Relaxed surfaces of CsRb2LuNb2O8 (P-3m1)

Miller indices refer to the conventional cell with roughly a = 6.2 Å, c = 8.1 Å. A slab's termination, or an adsorbate's site, needn't be the most stable one. Unless it was free, the lattice is the bulk crystal's, which may come from another functional.

A (0001) slab (4 Cs, 4 Lu, 8 Nb, 32 O and 8 Rb atoms), relaxed in r2SCAN with the first 26 atoms held:
56
Lattice="6.17 0 0 0 10.6868 0 0 0 32.3964" pbc="T T F"
O 0 1.807 13.488
O 1.52 4.44 13.488
O 4.65 4.44 13.488
O 3.085 7.151 13.488
O 1.565 9.783 13.488
O 4.605 9.783 13.488
Rb 3.085 1.781 13.75
Rb 0 7.125 13.75
Nb 0 3.562 14.139
Nb 3.085 8.906 14.139
O 0 3.562 15.931
O 3.085 8.906 15.931
Cs 0 0 16.198
Cs 3.085 5.343 16.198
O 3.085 1.781 16.465
O 0 7.125 16.465
Nb 3.085 1.781 18.257
Nb 0 7.125 18.257
Rb 0 3.562 18.646
Rb 3.085 8.906 18.646
O 1.565 0.904 18.909
O 4.605 0.904 18.909
O 3.085 3.536 18.909
O 1.52 6.247 18.909
O 4.65 6.247 18.909
O 0 8.88 18.909
Cs 0 10.551 8.258
O 3.085 1.502 8.475
O 0 7.491 8.514
Nb 3.085 1.707 10.248
Nb 0 7.164 10.265
Rb 0 3.623 10.611
Rb 3.085 8.805 10.663
O 1.548 0.848 10.889
O 4.622 0.848 10.889
O 3.085 3.478 10.883
O 1.516 6.25 10.892
O 4.654 6.25 10.892
O 0 8.874 11.012
Lu 3.085 5.324 12.133
Lu 0 0.003 12.234
Lu 3.085 5.34 20.162
Lu 0 0.019 20.264
O 3.085 7.156 21.385
O 0 1.866 21.514
O 1.537 4.495 21.507
O 4.633 4.495 21.507
O 1.569 9.78 21.505
O 4.601 9.78 21.505
Rb 0 7.225 21.734
Rb 3.085 1.721 21.786
Nb 0 3.636 22.149
Nb 3.085 8.866 22.131
O 0 3.841 23.921
O 3.085 8.539 23.882
Cs 3.085 5.48 24.138

A (0001) slab (2 Cs, 2 Lu, 4 Nb, 16 O and 4 Rb atoms), relaxed in r2SCAN with the first 13 atoms held:
28
Lattice="6.17 0 0 -3.085 5.3434 0 0 0 32.1293" pbc="T T F"
O 0 1.807 13.488
O -1.52 4.44 13.488
O 1.52 4.44 13.488
Rb 3.085 1.781 13.75
Nb 0 3.562 14.139
O 0 3.562 15.931
Cs 0 0 16.198
O 3.085 1.781 16.465
Nb 3.085 1.781 18.257
Rb 0 3.562 18.646
O 1.565 0.904 18.909
O 4.605 0.904 18.909
O 3.085 3.536 18.909
Cs 0 0 8.329
O 3.085 1.781 8.445
Nb 3.085 1.781 10.244
O 1.548 0.894 10.846
O 4.622 0.894 10.846
O 3.085 3.556 10.846
Rb 0 3.562 10.86
Lu 0 0 12.295
Lu 0 0 20.309
O 0 1.807 21.469
O -1.52 4.44 21.469
O 1.52 4.44 21.469
Nb 0 3.562 22.109
Rb 3.085 1.781 22.879
O 0 3.562 23.884

A (01-11) slab (6 Cs, 6 Lu, 12 Nb, 48 O and 12 Rb atoms), relaxed in r2SCAN:
84
Lattice="6.17 0 0 0 19.2544 0 0 0 29.7165" pbc="T T F"
O 0 3.132 8.146
Rb 3.085 3.098 8.186
O 3.085 12.992 8.252
Rb 0 12.965 8.352
Cs 3.085 10.124 8.682
Nb 0 4.307 9.531
O 1.607 5.309 9.553
O 4.563 5.309 9.553
Rb 0 0.754 9.707
O 0 10.489 9.698
O 3.085 0.907 10.037
Nb 3.085 13.61 9.967
O 1.487 14.564 10.302
O 4.683 14.564 10.302
O 1.528 17.609 10.266
O 4.642 17.609 10.266
Lu 3.085 6.529 10.478
O 1.583 8.146 10.599
O 4.587 8.146 10.599
Lu 0 16.137 10.677
Nb 3.085 18.499 10.792
Nb 0 9.106 10.862
O 0 3.296 11.026
O 3.085 12.103 10.98
Cs 3.085 2.792 12.486
O 3.085 5.967 12.511
O 0 9.694 12.643
Rb 3.085 9.905 12.599
O 3.085 18.658 12.631
Rb 0 5.751 12.665
Cs 0 12.821 12.745
O 0 16.02 12.74
Rb 3.085 15.625 12.99
O 3.085 13.165 14.235
Nb 3.085 6.669 14.277
O 0 3.742 14.373
O 1.571 7.725 14.543
O 4.599 7.725 14.543
Nb 0 16.415 14.593
O 1.583 1.247 14.696
O 4.587 1.247 14.696
Lu 0 9.262 14.858
Lu 3.085 18.889 14.858
O 1.583 17.277 15.02
O 4.587 17.277 15.02
Nb 0 2.11 15.123
O 1.571 10.8 15.174
O 4.599 10.8 15.174
O 0 14.783 15.344
Nb 3.085 11.855 15.44
O 3.085 5.359 15.482
Rb 3.085 2.899 16.727
O 0 2.504 16.977
Cs 0 5.704 16.971
Rb 3.085 8.62 17.117
O 0 8.83 17.073
Rb 0 12.773 17.052
O 3.085 19.12 17.085
O 3.085 12.557 17.206
Cs 3.085 15.733 17.23
O 3.085 6.421 18.737
O 0 15.229 18.69
Nb 3.085 0.026 18.924
Nb 0 9.418 18.854
Lu 0 2.387 19.039
O 1.583 10.378 19.117
O 4.587 10.378 19.117
Lu 3.085 11.995 19.238
O 1.487 3.96 19.415
O 4.683 3.96 19.415
O 1.528 0.915 19.451
O 4.642 0.915 19.451
Nb 3.085 4.914 19.75
O 3.085 17.618 19.679
O 0 8.036 20.019
Rb 0 17.77 20.01
O 1.607 13.216 20.164
O 4.563 13.216 20.164
Nb 0 14.218 20.185
Cs 3.085 8.401 21.035
Rb 0 5.56 21.365
O 3.085 5.532 21.464
Rb 3.085 15.426 21.531
O 0 15.393 21.571

A (01-12) slab (4 Cs, 4 Lu, 8 Nb, 32 O and 8 Rb atoms), relaxed in r2SCAN:
56
Lattice="6.17 0 0 0 13.3543 0 0 0 29.8378" pbc="T T F"
O 3.085 6.455 8.658
Rb 0 11.958 9.171
O 3.085 11.917 9.274
O 1.513 4.006 9.637
O 4.657 4.006 9.637
Nb 3.085 5.024 9.721
Lu 0 2.554 10.196
Cs 3.085 9.069 10.179
O 1.496 0.955 10.297
O 4.674 0.955 10.297
Nb 3.085 13.284 10.472
Rb 0 6.218 10.816
O 0 9.901 11.165
O 3.085 5.793 11.44
O 3.085 12.558 12.135
O 0 3.122 12.227
Rb 3.085 2.864 12.391
Nb 0 9.148 12.814
O 1.525 8.083 12.955
O 4.645 8.083 12.955
Cs 0 0.079 13.216
Lu 3.085 6.573 13.475
Nb 0 4.025 13.888
O 1.515 5.107 14.01
O 4.655 5.107 14.01
Rb 3.085 10.583 14.051
O 0 10.398 14.201
O 3.085 1.488 14.67
O 0 2.788 15.167
O 3.085 7.233 15.637
Rb 0 7.047 15.787
O 1.57 12.524 15.828
O 4.6 12.524 15.828
Nb 3.085 0.251 15.949
Lu 0 11.057 16.363
Cs 3.085 4.197 16.621
O 1.56 9.547 16.882
O 4.61 9.547 16.882
Nb 3.085 8.482 17.023
Rb 0 1.412 17.446
O 3.085 1.154 17.611
O 0 5.073 17.703
O 0 11.837 18.397
O 3.085 7.729 18.673
Rb 3.085 11.413 19.022
Nb 0 4.346 19.366
O 1.589 3.321 19.541
O 4.581 3.321 19.541
Lu 3.085 1.722 19.642
Cs 0 8.561 19.659
Nb 0 12.606 20.117
O 1.572 0.27 20.2
O 4.598 0.27 20.2
O 0 5.714 20.563
Rb 3.085 5.673 20.667
O 0 11.176 21.18
